Relaxed surfaces of Li2PdBr4 (C2/m)

Miller indices refer to the conventional cell with roughly a = 7.8 Å, b = 10.4 Å, c = 4.0 Å, beta = 95.0°. A slab's termination, or an adsorbate's site, needn't be the most stable one. Unless it was free, the lattice is the bulk crystal's, which may come from another functional.

A (20-1) slab with CO added as an adsorbate (12 Br, 1 C, 6 Li, 1 O and 3 Pd atoms), relaxed in r2SCAN+rVV10 with the first 13 atoms held:
23
Lattice="7.4282 0 0 0.1212 7.4272 0 0 0 20.9577" pbc="T T F"
Br 3.649 3.59 5.813
Pd 1.92 1.889 6.231
Br 3.652 0.149 6.332
Br 0.208 3.649 6.332
Br 0.173 0.17 6.436
Li 5.617 1.933 6.502
Li 2.024 5.584 6.502
Br 5.572 5.482 8.824
Li 3.778 0.063 9.229
Br 5.565 2.022 9.229
Li 0.124 3.776 9.229
Pd 3.838 3.776 9.229
Br 2.112 5.531 9.229
Br 2.087 2.086 9.535
Li 2.024 5.75 11.892
Br 3.926 7.331 11.884
Li 5.739 1.514 12.042
Br 0.244 3.766 12.006
Br 0.203 7.137 13.102
Br 4.466 3.357 13.313
Pd 6.115 5.173 13.3
C 5.039 6.107 14.509
O 4.43 6.624 15.311

A (20-1) slab with CO added as an adsorbate (12 Br, 1 C, 6 Li, 1 O and 3 Pd atoms), relaxed in r2SCAN+rVV10 with the first 13 atoms held:
23
Lattice="7.4282 0 0 0.1212 7.4272 0 0 0 20.9577" pbc="T T F"
Br 3.649 3.59 5.813
Pd 1.92 1.889 6.231
Br 3.652 0.149 6.332
Br 0.208 3.649 6.332
Br 0.173 0.17 6.436
Li 5.617 1.933 6.502
Li 2.024 5.584 6.502
Br 5.572 5.482 8.824
Li 3.778 0.063 9.229
Br 5.565 2.022 9.229
Li 0.124 3.776 9.229
Pd 3.838 3.776 9.229
Br 2.112 5.531 9.229
Br 2.109 2.07 9.629
Li 5.649 1.957 11.909
Br 7.479 7.39 11.949
Br 7.473 3.887 12.105
Br 4.032 7.392 12.129
Li 2.043 5.622 12.211
Pd 5.764 5.648 12.216
Br 4.069 3.92 12.662
C 1.824 5.883 14.425
O 1.714 6.057 15.531

A (20-1) slab (12 Br, 6 Li and 3 Pd atoms), relaxed in r2SCAN+rVV10 with the first 13 atoms held:
21
Lattice="7.4282 0 0 0.1212 7.4272 0 0 0 20.9577" pbc="T T F"
Br 3.649 3.59 5.813
Pd 1.92 1.889 6.231
Br 3.652 0.149 6.332
Br 0.208 3.649 6.332
Br 0.173 0.17 6.436
Li 5.617 1.933 6.502
Li 2.024 5.584 6.502
Br 5.572 5.482 8.824
Li 3.778 0.063 9.229
Br 5.565 2.022 9.229
Li 0.124 3.776 9.229
Pd 3.838 3.776 9.229
Br 2.112 5.531 9.229
Br 2.105 2.071 9.622
Li 5.645 1.966 11.958
Li 2.052 5.616 11.957
Br 7.498 7.38 12.02
Br 7.463 3.901 12.126
Br 4.018 7.402 12.126
Pd 5.751 5.662 12.228
Br 4.023 3.962 12.652
